Relaxed surfaces of NbOCl2F (Cmc21)

Miller indices refer to the conventional cell with roughly a = 14.1 Å, b = 5.5 Å, c = 5.5 Å. A slab's termination, or an adsorbate's site, needn't be the most stable one. Unless it was free, the lattice is the bulk crystal's, which may come from another functional.

A (100) slab (8 Cl, 4 F, 4 Nb and 4 O atoms), relaxed in r2SCAN+rVV10:
20
Lattice="5.5161 0 0 0 5.5148 0 0 0 26.4067" pbc="T T F"
Cl 2.664 1.493 7.381
Cl 5.422 4.022 7.381
O 4.317 0.228 9.68
Nb 2.758 1.241 9.678
F 1.067 2.511 9.678
F 3.825 3.003 9.678
Nb 0 4.274 9.678
O 1.559 5.287 9.68
Cl 2.664 1.496 11.975
Cl 5.422 4.019 11.975
Cl 5.422 1.261 14.432
Cl 2.664 4.253 14.432
F 3.825 0.246 16.728
Nb 0 1.517 16.729
O 1.559 2.529 16.727
O 4.317 2.985 16.727
Nb 2.758 3.998 16.729
F 1.067 5.269 16.728
Cl 5.422 1.265 19.026
Cl 2.664 4.25 19.026

A (510) slab (20 Cl, 10 F, 10 Nb and 10 O atoms), relaxed in r2SCAN+rVV10:
50
Lattice="5.5161 0 0 0 15.4775 0 0 0 30.2567" pbc="T T F"
Cl 1.836 2.742 7.566
Cl 5.496 14.456 8.719
F 4.024 4.137 9.017
Nb 2.926 2.743 9.577
O 4.294 1.574 9.841
Cl 2.678 12.219 9.971
O 1.578 1.301 10.119
Nb 0.125 0.354 10.578
F 3.869 14.673 11.215
Cl 5.448 9.73 11.264
Cl 2.259 3.886 11.417
F 1.13 14.304 11.455
Nb 2.843 13.178 12.072
Cl 2.717 7.399 12.403
O 4.366 12.274 12.58
Cl 5.401 1.238 12.712
O 1.599 11.881 12.785
Nb 0.077 10.958 13.221
Cl 5.378 4.794 13.744
F 3.855 9.807 13.781
F 1.11 9.359 13.973
Cl 2.676 14.472 13.983
Nb 2.823 8.24 14.558
Cl 2.682 2.561 14.849
O 4.363 7.353 15.045
O 1.604 6.912 15.211
Cl 5.44 11.704 15.408
Nb 0.065 6.025 15.699
F 3.868 4.905 16.284
Cl 5.434 15.271 16.274
F 1.096 4.458 16.475
Cl 2.62 9.47 16.513
Nb 2.835 3.306 17.035
O 4.358 2.383 17.471
Cl 2.643 13.027 17.544
O 1.608 1.99 17.676
Cl 5.475 6.866 17.854
Nb 0.085 1.087 18.184
Cl 5.017 10.379 18.84
F 3.888 15.439 18.801
Cl 2.69 4.535 18.992
F 1.111 15.069 19.042
Nb 2.883 13.91 19.678
O 4.336 12.964 20.138
Cl 5.436 2.045 20.286
O 1.536 12.69 20.416
Nb 0.168 11.522 20.68
F 1.266 10.127 21.239
Cl 2.738 15.286 21.538
Cl 4.594 11.523 22.691

A (310) slab (12 Cl, 6 F, 6 Nb and 6 O atoms), relaxed in r2SCAN+rVV10:
30
Lattice="5.5161 0 0 0 10.8581 0 0 0 27.3635" pbc="T T F"
Cl 1.834 5.862 7.409
F 4.077 7.364 8.656
Cl 0.009 2.132 9.224
Nb 2.968 6.061 9.387
O 4.319 4.901 9.761
O 1.604 4.711 10.11
Nb 0.153 3.872 10.747
Cl 2.7 0.194 10.998
Cl 2.361 7.406 11.104
F 3.902 2.873 11.629
F 1.154 2.575 11.932
Cl 5.404 5.21 12.632
Nb 2.878 1.623 12.814
Cl 5.412 8.926 13.016
O 4.37 0.87 13.549
O 1.612 0.548 13.814
Cl 2.654 3.35 14.348
Nb 0.12 10.653 14.549
Cl 2.646 7.066 14.731
F 3.912 9.701 15.431
F 1.144 9.403 15.735
Cl 5.119 4.87 16.259
Cl 5.458 1.223 16.366
Nb 2.911 8.404 16.617
O 4.362 7.565 17.254
O 1.561 7.375 17.602
Nb 0.21 6.215 17.976
Cl 2.767 10.144 18.14
F 1.319 4.912 18.708
Cl 4.592 6.414 19.954

A (100) slab (12 Cl, 6 F, 6 Nb and 6 O atoms), relaxed in r2SCAN+rVV10 with the first 10 atoms held:
30
Lattice="5.5161 0 0 0 5.5148 0 0 0 33.4401" pbc="T T F"
Cl 5.422 1.26 14.423
Cl 2.664 4.255 14.423
F 3.824 0.247 16.72
Nb 0 1.516 16.72
O 1.56 2.529 16.72
O 4.318 2.986 16.72
Nb 2.758 3.998 16.72
F 1.066 5.268 16.72
Cl 5.422 1.26 19.017
Cl 2.664 4.255 19.017
Cl 2.664 1.493 7.381
Cl 5.422 4.022 7.381
O 4.317 0.228 9.68
Nb 2.758 1.241 9.678
F 1.067 2.511 9.678
F 3.825 3.003 9.678
Nb 0 4.274 9.678
O 1.559 5.287 9.68
Cl 2.664 1.496 11.975
Cl 5.422 4.019 11.975
Cl 2.664 1.496 21.465
Cl 5.422 4.019 21.465
O 4.317 0.228 23.76
Nb 2.758 1.241 23.762
F 1.067 2.511 23.762
F 3.825 3.003 23.762
Nb 0 4.274 23.762
O 1.559 5.287 23.76
Cl 2.664 1.493 26.059
Cl 5.422 4.022 26.059
